Relaxed structures: Al0.1875Ga0.8125As/Al0.9375Ga0.0625As on GaAs(110)

Each layer is strained to the substrate's lattice, and an alloy is one quasirandom cell.

A superlattice of the two layers (Al36As64Ga28), relaxed in r2SCAN:
128
Lattice="7.9917 0 0 0 11.302 0 0 0 32.0463" pbc="T T T"
Al 0.001 0.002 0.994
As 1.998 4.24 0.993
As 5.994 4.239 0.994
Al 3.997 5.65 0.996
Al 7.991 5.65 0.997
As 1.995 9.888 0.994
As 5.997 9.889 0.995
Ga 3.996 11.298 0.995
As 3.996 1.411 2.995
As 7.991 1.412 2.994
Ga 1.998 2.826 2.998
Ga 5.993 2.827 2.999
As 0 7.065 2.993
As 3.996 7.063 2.994
Ga 1.999 8.479 3.001
Ga 5.992 8.478 2.999
Ga 0 0.006 4.995
Ga 3.996 0.002 4.995
As 1.999 4.241 4.995
As 5.993 4.242 4.996
Ga 0 5.657 4.995
Ga 3.996 5.657 4.995
As 1.997 9.893 4.996
As 5.994 9.893 4.995
As 0 1.412 6.997
As 3.996 1.411 6.995
Ga 1.998 2.826 6.992
Ga 5.994 2.826 6.993
As 0 7.062 6.999
As 3.996 7.061 6.998
Ga 1.999 8.478 6.992
Ga 5.992 8.478 6.991
Al 0 0.001 8.997
As 1.998 4.239 8.996
As 5.994 4.239 8.996
Al 0 5.647 8.997
Al 3.996 5.647 8.997
As 1.995 9.889 8.996
As 5.996 9.889 8.995
Ga 3.996 11.298 8.995
As 0 1.412 10.997
As 3.996 1.411 10.996
Ga 1.998 2.826 10.999
Ga 5.993 2.826 10.999
As 0 7.064 10.995
As 3.996 7.062 10.996
Ga 1.999 8.479 11
Ga 5.992 8.479 11
Ga 0 0.007 13
Ga 3.996 0.004 12.998
As 1.998 4.242 12.998
As 5.993 4.242 12.998
Ga 0 5.658 12.999
Ga 3.996 5.657 13
As 1.998 9.893 12.999
As 5.994 9.893 12.999
As 0 1.412 15.004
As 3.996 1.411 15.002
Ga 1.998 2.828 14.997
Ga 5.994 2.828 14.997
As 0 7.063 15.004
As 3.996 7.063 15.004
Ga 1.998 8.48 14.997
Ga 5.994 8.48 14.997
Al 0 -0.001 17.005
Al 3.996 -0.001 17.005
As 1.998 4.238 17.007
As 5.994 4.238 17.006
Al 0 5.65 17.005
Al 3.996 5.65 17.005
As 1.998 9.889 17.007
As 5.994 9.89 17.008
As 0 1.41 19.011
As 3.996 1.41 19.011
Al 1.998 2.825 19.01
Al 5.994 2.825 19.009
As 0 7.061 19.009
As 3.996 7.061 19.01
Al 1.998 8.476 19.009
Al 5.994 8.474 19.009
Al 0.001 0 21.017
Al 3.995 0 21.017
As 1.998 4.237 21.016
As 5.994 4.236 21.014
Al 3.997 5.652 21.015
Al 7.99 5.652 21.015
As 1.998 9.888 21.014
As 5.994 9.889 21.011
As 0 1.411 23.02
As 3.996 1.411 23.021
Al 1.998 2.827 23.021
Al 5.994 2.826 23.02
As 0.004 7.06 23.02
As 3.992 7.06 23.02
Al 1.998 8.481 23.02
Ga 5.994 8.477 23.019
Al 0.001 0 25.024
Al 3.995 0 25.024
As 1.998 4.237 25.025
As 5.994 4.236 25.026
Al 3.997 5.652 25.026
Al 7.99 5.652 25.026
As 1.998 9.888 25.026
As 5.994 9.889 25.028
As 3.997 1.41 27.031
As 7.991 1.409 27.03
Al 1.998 2.826 27.03
Al 5.994 2.826 27.03
As 0 7.061 27.03
As 3.996 7.061 27.03
Al 1.998 8.477 27.03
Al 5.994 8.474 27.03
Al 0.001 -0.001 29.036
As 1.998 4.236 29.036
As 5.994 4.235 29.035
Al 3.997 5.651 29.033
Al 7.99 5.651 29.034
As 1.998 9.887 29.034
As 5.994 9.888 29.031
Al 3.995 11.3 29.037
As 0 1.411 31.037
As 3.996 1.412 31.037
Al 1.998 2.824 31.04
Al 5.994 2.824 31.041
As 0.004 7.06 31.039
As 3.993 7.059 31.038
Al 1.999 8.479 31.038
Ga 5.993 8.476 31.039
